Relaxed crystal structures

MgV3O7 (Pnma), relaxed in r2SCAN+U:
{"group": "Pnma", "cell": {"a": 9.985, "b": 10.062, "c": 5.241}, "sites": [["Mg", "4c", 0.0822, 0.25, 0.1583], ["V", "4c", 0.2869, 0.25, 0.7026], ["V", "8d", 0.1813, 0.5265, 0.7124], ["O", "4c", 0.4492, 0.25, 0.68], ["O", "8d", 0.0329, 0.5923, 0.7267], ["O", "8d", 0.2144, 0.121, 0.9522], ["O", "8d", 0.2158, 0.1188, 0.4698]]}

ScVO3 (Ibca), relaxed in r2SCAN+U:
{"group": "Ibca", "cell": {"a": 9.572, "b": 9.716, "c": 9.578}, "sites": [["V", "8b", 0.25, 0.25, 0.25], ["V", "8c", 0.4666, 0, 0.25], ["Sc", "8d", 0.25, 0.4661, 0], ["Sc", "8e", 0, 0.25, 0.462], ["O", "16f", 0.3962, 0.1471, 0.3793], ["O", "16f", 0.38, 0.3898, 0.1617], ["O", "16f", 0.1587, 0.378, 0.3851]]}

Sc2GaVO6 (Ibca), relaxed in r2SCAN+U:
{"group": "Ibca", "cell": {"a": 9.486, "b": 9.683, "c": 9.601}, "sites": [["V", "8b", 0.25, 0.25, 0.25], ["Ga", "8c", 0.468, 0, 0.25], ["Sc", "8d", 0.25, 0.4675, 0], ["Sc", "8e", 0, 0.25, 0.4642], ["O", "16f", 0.399, 0.1435, 0.3779], ["O", "16f", 0.3814, 0.3919, 0.1619], ["O", "16f", 0.1601, 0.3756, 0.3858]]}

ScVO4 (P-1), relaxed in r2SCAN+U:
{"group": "P-1", "cell": {"a": 6.869, "b": 8.403, "c": 9.55, "alpha": 97.13, "beta": 105.66, "gamma": 101.95}, "sites": [["Sc", "2i", 0.0229, 0.1967, 0.4825], ["Sc", "2i", 0.2419, 0.8099, 0.0862], ["Sc", "2i", 0.4707, 0.3955, 0.7129], ["V", "2i", 0.0074, 0.4956, 0.7575], ["V", "2i", 0.2024, 0.1019, 0.8393], ["V", "2i", 0.4739, 0.2005, 0.3702], ["O", "2i", 0.0633, 0.1982, 0.9243], ["O", "2i", 0.063, 0.0355, 0.6496], ["O", "2i", 0.0511, 0.366, 0.3473], ["O", "2i", 0.1483, 0.3764, 0.6787], ["O", "2i", 0.1588, 0.5957, 0.9239], ["O", "2i", 0.2267, 0.6297, 0.2311], ["O", "2i", 0.2771, 0.7981, 0.5442], ["O", "2i", 0.2474, 0.9405, 0.9161], ["O", "2i", 0.3568, 0.2384, 0.5128], ["O", "2i", 0.3495, 0.0201, 0.2521], ["O", "2i", 0.4482, 0.2332, 0.857], ["O", "2i", 0.4721, 0.3615, 0.2783]]}
